Relaxed surfaces of TbBiO2Cl2 (P4/nmm)

Miller indices refer to the conventional cell with roughly a = 3.9 Å, c = 13.9 Å. A slab's termination, or an adsorbate's site, needn't be the most stable one. Unless it was free, the lattice is the bulk crystal's, which may come from another functional.

A (001) slab (2 Bi, 4 Cl, 4 O and 2 Tb atoms), relaxed in r2SCAN+rVV10:
12
Lattice="3.8925 0 0 0 3.8925 0 0 0 27.1637" pbc="T T F"
Cl 0.973 0.973 7.656
Bi 2.919 2.919 9.035
O 2.919 0.973 10.287
O 0.973 2.919 10.287
Tb 0.973 0.973 11.412
Cl 2.919 2.919 12.729
Cl 0.973 0.973 14.434
Tb 2.919 2.919 15.752
O 2.919 0.973 16.877
O 0.973 2.919 16.877
Bi 0.973 0.973 18.129
Cl 2.919 2.919 19.508
